Relaxed crystal structures

TiNb (Cmmm), relaxed in PBE:
{"group": "Cmmm", "cell": {"a": 3.266, "b": 4.636, "c": 4.648}, "sites": [["Nb", "2a", 0, 0, 0], ["Ti", "2c", 0.5, 0, 0.5]]}

Nb6InSn (Pm-3), relaxed in PBE:
{"group": "Pm-3", "cell": {"a": 5.322}, "sites": [["Sn", "1a", 0, 0, 0], ["In", "1b", 0.5, 0.5, 0.5], ["Nb", "6f", 0.2473, 0, 0.5]]}

Nb6AlSn (Pm-3), relaxed in PBE:
{"group": "Pm-3", "cell": {"a": 5.259}, "sites": [["Sn", "1a", 0, 0, 0], ["Al", "1b", 0.5, 0.5, 0.5], ["Nb", "6f", 0.2583, 0, 0.5]]}

Nb6InSn (F4132), relaxed in PBE:
{"group": "F4_132", "cell": {"a": 10.646}, "sites": [["Sn", "8a", 0, 0, 0], ["In", "8b", 0.5, 0.5, 0.5], ["Nb", "48g", 0.125, 0.0016, 0.2484]]}

ZrNb5Sn2 (P-4m2), relaxed in PBE:
{"group": "P-4m2", "cell": {"a": 5.387, "c": 5.333}, "sites": [["Zr", "1a", 0, 0, 0], ["Nb", "1d", 0, 0, 0.5], ["Sn", "2g", 0, 0.5, 0.2529], ["Nb", "4k", 0.2564, 0.5, 0.7479]]}
